Relaxed structures: SnS on BiTeBr

In the stack, the two sheets are strained by up to about 3% to share a cell.

The stack (Bi13Br13S24Sn24Te13), relaxed in r2SCAN+rVV10:
87
Lattice="15.3488 0 0 7.9786 13.4635 0 0 0 23.8825" pbc="T T F"
Te 2.364 0.704 7.001
Te 13.609 1.746 7.004
Te 9.499 2.774 6.995
Te 5.382 3.818 6.993
Te 16.63 4.859 6.995
Te 12.529 5.892 6.991
Te 8.41 6.932 6.992
Te 19.655 7.971 6.996
Te 15.554 9.002 6.998
Te 11.435 10.033 7
Te 7.327 11.069 7.005
Te 18.57 12.105 7.006
Te 14.454 13.13 7.002
Bi 7.135 2.071 8.744
Bi 14.266 4.14 8.744
Bi 10.164 5.175 8.73
Bi 6.044 6.213 8.735
Bi 17.279 7.247 8.746
Bi 13.175 8.285 8.742
Bi 9.061 9.322 8.74
Bi 0.004 0.001 8.764
Bi 11.241 1.029 8.752
Bi 3.026 3.109 8.754
Bi 20.302 10.352 8.757
Bi 16.191 11.389 8.756
Bi 12.083 12.432 8.753
Br 7.771 4.456 10.55
Br 8.853 0.344 10.591
Br 4.735 1.365 10.581
Br 15.992 2.395 10.593
Br 11.89 3.461 10.57
Br 3.667 5.481 10.586
Br 14.936 6.553 10.58
Br 10.832 7.558 10.563
Br 6.699 8.593 10.591
Br 17.943 9.649 10.6
Br 13.837 10.679 10.598
Br 9.715 11.719 10.601
Br 20.952 12.758 10.603
Sn 0.502 0.054 13.91
Sn 6.296 1.175 13.935
Sn 2.501 3.424 13.914
Sn 14.039 5.656 13.94
Sn 4.495 6.801 13.928
Sn 16.049 9.028 13.91
Sn 6.484 10.163 13.924
Sn 12.263 11.277 13.917
Sn 18.057 12.385 13.923
Sn 12.06 2.281 13.952
Sn 8.279 4.551 13.983
Sn 10.252 7.922 13.965
S 3.011 0.847 14.33
S 8.803 1.965 14.341
S 14.574 3.081 14.336
S 5.01 4.219 14.326
S 10.794 5.334 14.333
S 16.56 6.454 14.328
S 7.005 7.583 14.34
S 12.775 8.699 14.328
S 8.996 10.943 14.342
S 14.776 12.062 14.336
S 18.56 9.817 14.351
S 20.562 13.175 14.359
S 15.464 0.284 16.455
S 5.901 1.409 16.472
S 11.683 2.533 16.488
S 17.458 3.65 16.456
S 7.896 4.773 16.519
S 13.676 5.898 16.481
S 19.452 7.014 16.47
S 9.891 8.138 16.509
S 15.667 9.26 16.453
S 21.448 10.38 16.469
S 11.885 11.507 16.463
S 17.662 12.626 16.46
Sn 3.392 0.617 16.872
Sn 9.176 1.737 16.879
Sn 14.956 2.853 16.874
Sn 5.382 3.985 16.872
Sn 11.17 5.109 16.876
Sn 16.946 6.221 16.869
Sn 7.378 7.357 16.884
Sn 13.164 8.474 16.871
Sn 18.943 9.587 16.886
Sn 9.377 10.72 16.883
Sn 15.159 11.834 16.875
Sn 20.942 12.95 16.891
